Relaxed crystal structures

Sr4CoFeN4 (P4/mmm), relaxed in r2SCAN:
{"group": "P4/mmm", "cell": {"a": 3.821, "c": 12.668}, "sites": [["Sr", "2g", 0, 0, 0.3486], ["Sr", "2h", 0.5, 0.5, 0.15], ["Co", "1a", 0, 0, 0], ["Fe", "1d", 0.5, 0.5, 0.5], ["N", "2g", 0, 0, 0.14], ["N", "2h", 0.5, 0.5, 0.3611]]}

Sr4CoFeN4 (Cm), relaxed in r2SCAN:
{"group": "Cm", "cell": {"a": 12.418, "b": 5.293, "c": 7.217, "beta": 130.41}, "sites": [["Fe", "2a", 0.121, 0, 0.084], ["Co", "2a", 0.8666, 0, 0.8216], ["N", "2a", 0.0295, 0, 0.2069], ["N", "2a", 0.9799, 0, 0.742], ["N", "2a", 0.3037, 0, 0.191], ["N", "2a", 0.6908, 0, 0.73], ["Sr", "2a", 0.178, 0, 0.7229], ["Sr", "2a", 0.8168, 0, 0.1828], ["Sr", "2a", 0.5473, 0, 0.277], ["Sr", "2a", 0.4445, 0, 0.6385]]}

Sr4CoFeN4 (P21/m), relaxed in r2SCAN:
{"group": "P2_1/m", "cell": {"a": 7.436, "b": 5.289, "c": 9.538, "beta": 100.03}, "sites": [["Fe", "2e", 0.7749, 0.25, 0.1266], ["Co", "2e", 0.1537, 0.25, 0.4112], ["N", "2e", 0.5436, 0.25, 0.1466], ["N", "2e", 0.8374, 0.25, 0.9572], ["N", "2e", 0.9544, 0.25, 0.2738], ["N", "2e", 0.3268, 0.25, 0.5603], ["Sr", "2e", 0.5051, 0.25, 0.839], ["Sr", "2e", 0.1733, 0.25, 0.09], ["Sr", "2e", 0.0341, 0.25, 0.6941], ["Sr", "2e", 0.6215, 0.25, 0.4187]]}

Sr4CoFeN4 (P21/m), relaxed in r2SCAN:
{"group": "P2_1/m", "cell": {"a": 7.416, "b": 5.322, "c": 37.541, "beta": 87.8}, "sites": [["Fe", "2e", 0.4432, 0.25, 0.2962], ["N", "2e", 0.2043, 0.25, 0.2989], ["N", "2e", 0.5488, 0.25, 0.2524], ["N", "2e", 0.594, 0.25, 0.3331], ["Sr", "2e", 0.2344, 0.25, 0.227], ["Sr", "2e", 0.849, 0.25, 0.2868], ["Sr", "2e", 0.7773, 0.25, 0.1919], ["Fe", "2e", 0.975, 0.25, 0.1177], ["N", "2e", 0.7422, 0.25, 0.1219], ["N", "2e", 0.0816, 0.25, 0.0757], ["N", "2e", 0.1001, 0.25, 0.1556], ["Sr", "2e", 0.7667, 0.25, 0.0481], ["Sr", "2e", 0.3859, 0.25, 0.1126], ["Sr", "2e", 0.311, 0.25, 0.0151], ["Fe", "2e", 0.5089, 0.25, 0.9413], ["N", "2e", 0.2759, 0.25, 0.9454], ["N", "2e", 0.6151, 0.25, 0.8992], ["N", "2e", 0.6341, 0.25, 0.9794], ["Sr", "2e", 0.2996, 0.25, 0.8717], ["Sr", "2e", 0.9195, 0.25, 0.936], ["Sr", "2e", 0.8448, 0.25, 0.8385], ["Fe", "2e", 0.0454, 0.25, 0.7655], ["N", "2e", 0.8137, 0.25, 0.7694], ["N", "2e", 0.155, 0.25, 0.7241], ["N", "2e", 0.1695, 0.25, 0.8035], ["Sr", "2e", 0.8512, 0.25, 0.6938], ["Sr", "2e", 0.4556, 0.25, 0.7596], ["Sr", "2e", 0.4172, 0.25, 0.6615], ["Co", "2e", 0.7461, 0.25, 0.3687], ["N", "2e", 0.8858, 0.25, 0.4058], ["Co", "2e", 0.0251, 0.25, 0.444], ["N", "2e", 0.1694, 0.25, 0.4805], ["Co", "2e", 0.3128, 0.25, 0.5175], ["N", "2e", 0.4607, 0.25, 0.5531], ["Co", "2e", 0.6055, 0.25, 0.5905], ["N", "2e", 0.7389, 0.25, 0.6283], ["Sr", "2e", 0.2196, 0.25, 0.3697], ["Sr", "2e", 0.5281, 0.25, 0.4436], ["Sr", "2e", 0.8205, 0.25, 0.5176], ["Sr", "2e", 0.1089, 0.25, 0.5904]]}

Sr4CoFeN4 (Pnma), relaxed in r2SCAN:
{"group": "Pnma", "cell": {"a": 13.065, "b": 5.341, "c": 10.352}, "sites": [["Fe", "4c", 0.7288, 0.25, 0.8602], ["Co", "4c", 0.9312, 0.25, 0.09], ["N", "4c", 0.7775, 0.25, 0.7001], ["N", "4c", 0.6022, 0.25, 0.9371], ["N", "4c", 0.8292, 0.25, 0.9739], ["N", "4c", 0.0276, 0.25, 0.2066], ["Sr", "4c", 0.1987, 0.25, 0.3415], ["Sr", "4c", 0.4292, 0.25, 0.0837], ["Sr", "4c", 0.1557, 0.25, 0.0002], ["Sr", "4c", 0.9624, 0.25, 0.7815]]}

Sr4CoFeN4 (P21/m), relaxed in r2SCAN:
{"group": "P2_1/m", "cell": {"a": 7.295, "b": 5.345, "c": 37.686, "beta": 89.43}, "sites": [["Fe", "2e", -0.0085, 0.25, 0.1177], ["N", "2e", 0.756, 0.25, 0.1221], ["N", "2e", 0.0926, 0.25, 0.0757], ["N", "2e", 0.123, 0.25, 0.156], ["Sr", "2e", 0.773, 0.25, 0.0479], ["Sr", "2e", 0.403, 0.25, 0.1122], ["Sr", "2e", 0.3112, 0.25, 0.015], ["Fe", "2e", 0.4994, 0.25, 0.9414], ["N", "2e", 0.2641, 0.25, 0.9457], ["N", "2e", 0.6002, 0.25, 0.8994], ["N", "2e", 0.6316, 0.25, 0.9795], ["Sr", "2e", 0.2806, 0.25, 0.8717], ["Sr", "2e", 0.9109, 0.25, 0.9358], ["Sr", "2e", 0.8183, 0.25, 0.8389], ["Fe", "2e", 0.4726, 0.25, 0.2966], ["N", "2e", 0.2369, 0.25, 0.3036], ["N", "2e", 0.5772, 0.25, 0.254], ["N", "2e", 0.6157, 0.25, 0.3332], ["Sr", "2e", 0.2642, 0.25, 0.2249], ["Sr", "2e", 0.8906, 0.25, 0.2876], ["Sr", "2e", 0.8031, 0.25, 0.1911], ["Fe", "2e", 1.0039, 0.25, 0.765], ["N", "2e", 0.7704, 0.25, 0.77], ["N", "2e", 0.1049, 0.25, 0.723], ["N", "2e", 0.1377, 0.25, 0.8028], ["Sr", "2e", 0.7993, 0.25, 0.6902], ["Sr", "2e", 0.4209, 0.25, 0.7599], ["Sr", "2e", 0.3147, 0.25, 0.669], ["Sr", "2e", 0.2891, 0.25, 0.3784], ["Sr", "2e", 0.7686, 0.25, 0.3963], ["N", "2e", 0.2527, 0.25, 0.4617], ["N", "2e", 0.753, 0.25, 0.465], ["Co", "2e", 0.502, 0.25, 0.4622], ["Co", "2e", 1.0037, 0.25, 0.4636], ["Sr", "2e", 0.2517, 0.25, 0.532], ["Sr", "2e", 0.755, 0.25, 0.5393], ["N", "2e", 0.2421, 0.25, 0.6043], ["N", "2e", 0.743, 0.25, 0.6114], ["Co", "2e", 0.4964, 0.25, 0.6038], ["Co", "2e", -0.0063, 0.25, 0.6106]]}

Sr4CoFeN4 (P21/m), relaxed in r2SCAN:
{"group": "P2_1/m", "cell": {"a": 7.198, "b": 5.301, "c": 9.492, "beta": 95.02}, "sites": [["Fe", "2e", 0.7484, 0.25, 0.1264], ["Co", "2e", 0.7569, 0.25, 0.3812], ["N", "2e", 0.5342, 0.25, 0.2185], ["N", "2e", 0.8245, 0.25, 0.9436], ["N", "2e", 0.9501, 0.25, 0.2674], ["N", "2e", 0.6726, 0.25, 0.557], ["Sr", "2e", 0.517, 0.25, 0.8015], ["Sr", "2e", 0.1649, 0.25, 0.0678], ["Sr", "2e", 0.9818, 0.25, 0.6991], ["Sr", "2e", 0.3423, 0.25, 0.4293]]}

Sr4CoFeN4 (Amm2), relaxed in r2SCAN:
{"group": "Amm2", "cell": {"a": 5.341, "b": 14.106, "c": 14.222}, "sites": [["Co", "2a", 0, 0, 0.0121], ["N", "2a", 0, 0, 0.1383], ["N", "2a", 0, 0, 0.8902], ["Fe", "2a", 0, 0, 0.2632], ["Co", "2a", 0, 0, 0.7281], ["N", "4d", 0, 0.1178, 0.3115], ["N", "4d", 0, 0.1224, 0.6908], ["Sr", "2b", 0.5, 0, 0.1134], ["Sr", "2b", 0.5, 0, 0.883], ["Sr", "4e", 0.5, 0.1407, 0.3183], ["Sr", "4e", 0.5, 0.1402, 0.6816], ["Co", "2b", 0.5, 0, 0.5], ["N", "4e", 0.5, 0.1265, 0.5001], ["Fe", "4e", 0.5, 0.2593, 0.5005], ["N", "4e", 0.5, 0.3085, 0.6201], ["N", "4e", 0.5, 0.3085, 0.3813], ["Sr", "4d", 0, 0.116, 0.5002], ["Sr", "4d", 0, 0.3168, 0.6438], ["Sr", "4d", 0, 0.3237, 0.3618]]}

Sr4CoFeN4 (P21/m), relaxed in r2SCAN:
{"group": "P2_1/m", "cell": {"a": 7.59, "b": 5.255, "c": 28.613, "beta": 89.32}, "sites": [["Fe", "2e", 0.7476, 0.25, 0.0385], ["N", "2e", 0.5196, 0.25, 0.0438], ["N", "2e", 0.8471, 0.25, 0.9836], ["N", "2e", 0.8769, 0.25, 0.0882], ["Sr", "2e", 0.5299, 0.25, 0.9479], ["Sr", "2e", 0.1536, 0.25, 0.032], ["Sr", "2e", 0.0712, 0.25, 0.9045], ["Fe", "2e", 0.2402, 0.25, 0.2691], ["N", "2e", 0.0119, 0.25, 0.2737], ["N", "2e", 0.3408, 0.25, 0.2143], ["N", "2e", 0.3639, 0.25, 0.3197], ["Sr", "2e", 0.0224, 0.25, 0.1786], ["Sr", "2e", 0.6431, 0.25, 0.2658], ["Sr", "2e", 0.5623, 0.25, 0.1356], ["Fe", "2e", 0.2553, 0.25, 0.8079], ["N", "2e", 0.0284, 0.25, 0.8142], ["N", "2e", 0.3522, 0.25, 0.7529], ["N", "2e", 0.3858, 0.25, 0.8572], ["Sr", "2e", 0.0367, 0.25, 0.7192], ["Sr", "2e", 0.6579, 0.25, 0.7985], ["Sr", "2e", 0.5795, 0.25, 0.6568], ["Sr", "2e", 0.0651, 0.25, 0.3644], ["Sr", "2e", 0.625, 0.25, 0.4339], ["Sr", "2e", 0.1709, 0.25, 0.4974], ["N", "2e", 0.7964, 0.25, 0.5127], ["N", "2e", 0.3859, 0.25, 0.5764], ["N", "2e", 0.9617, 0.25, 0.631], ["Co", "2e", 0.8798, 0.25, 0.5723], ["Co", "2e", 0.5865, 0.25, 0.5449], ["Co", "2e", 0.1812, 0.25, 0.6067]]}

Sr4CoFeN4 (P21/m), relaxed in r2SCAN:
{"group": "P2_1/m", "cell": {"a": 7.547, "b": 5.278, "c": 28.284, "beta": 93.45}, "sites": [["Fe", "2e", 0.7573, 0.25, 0.0383], ["N", "2e", 0.5297, 0.25, 0.0442], ["N", "2e", 0.8423, 0.25, 0.9826], ["N", "2e", 0.897, 0.25, 0.0892], ["Sr", "2e", 0.5139, 0.25, 0.9471], ["Sr", "2e", 0.1625, 0.25, 0.0327], ["Sr", "2e", 0.0397, 0.25, 0.902], ["Fe", "2e", 0.3132, 0.25, 0.2858], ["N", "2e", 0.072, 0.25, 0.2864], ["N", "2e", 0.3813, 0.25, 0.2254], ["N", "2e", 0.51, 0.25, 0.329], ["Sr", "2e", 0.0733, 0.25, 0.1884], ["Sr", "2e", 0.6967, 0.25, 0.259], ["Sr", "2e", 0.5996, 0.25, 0.1355], ["Fe", "2e", 0.2046, 0.25, 0.8049], ["N", "2e", 0.9775, 0.25, 0.8102], ["N", "2e", 0.2893, 0.25, 0.7497], ["N", "2e", 0.3501, 0.25, 0.8546], ["Sr", "2e", 0.9539, 0.25, 0.7144], ["Sr", "2e", 0.6089, 0.25, 0.7954], ["Sr", "2e", 0.4392, 0.25, 0.6593], ["Sr", "2e", 0.9174, 0.25, 0.3644], ["Sr", "2e", 0.3829, 0.25, 0.4165], ["Sr", "2e", 0.8225, 0.25, 0.5006], ["N", "2e", 0.0756, 0.25, 0.6321], ["N", "2e", 0.6375, 0.25, 0.577], ["N", "2e", 0.2157, 0.25, 0.5122], ["Co", "2e", 0.8522, 0.25, 0.6046], ["Co", "2e", 0.4328, 0.25, 0.5416], ["Co", "2e", 0.1412, 0.25, 0.5718]]}

Sr4CoFeN4 (C2/m), relaxed in r2SCAN:
{"group": "C2/m", "cell": {"a": 10.69, "b": 17.889, "c": 8.651, "beta": 107.93}, "sites": [["Sr", "4i", 0.1644, 0, 0.6639], ["Sr", "4i", 0.3329, 0, 0.3389], ["Sr", "8j", 0.0866, 0.3524, 0.3492], ["Sr", "8j", 0.09, 0.147, 0.3574], ["Sr", "8j", 0.2375, 0.3724, 0.9996], ["Co", "8j", 0.1735, 0.2504, 0.6938], ["Fe", "4i", 0.035, 0, 0.1403], ["Fe", "4i", 0.465, 0, 0.8597], ["N", "4g", 0, 0.4223, 0], ["N", "4i", 0.0879, 0, 0.3536], ["N", "4i", 0.1317, 0, 0.9999], ["N", "4i", 0.4121, 0, 0.6492], ["N", "8j", 0.1704, 0.1512, 0.681], ["N", "8j", 0.1694, 0.3496, 0.6783]]}

Sr4ZnFeN4 (C2/m), relaxed in r2SCAN:
{"group": "C2/m", "cell": {"a": 10.71, "b": 18.241, "c": 8.685, "beta": 107.88}, "sites": [["Sr", "4i", 0.163, 0, 0.6615], ["Sr", "4i", 0.3337, 0, 0.342], ["Sr", "8j", 0.0849, 0.3596, 0.3427], ["Sr", "8j", 0.0892, 0.1409, 0.3524], ["Sr", "8j", 0.237, 0.3783, 0.9998], ["Zn", "8j", 0.1721, 0.2501, 0.689], ["Fe", "4i", 0.0356, 0, 0.1391], ["Fe", "4i", 0.4653, 0, 0.8614], ["N", "4g", 0, 0.4215, 0], ["N", "4i", 0.0888, 0, 0.3553], ["N", "4i", 0.1335, 0, 0.9985], ["N", "4i", 0.4109, 0, 0.6461], ["N", "8j", 0.1691, 0.1498, 0.6771], ["N", "8j", 0.1691, 0.3504, 0.6767]]}
